Relaxed crystal structures

SiNCl (Pca21), relaxed in HSE06:
{"group": "Pca2_1", "cell": {"a": 5.494, "b": 8.679, "c": 4.873}, "sites": [["Si", "4a", 0.0969, 0.0757, 0], ["N", "4a", 0.1278, 0.0336, 0.3442], ["Cl", "4a", 0.0135, 0.3016, 0.9443]]}
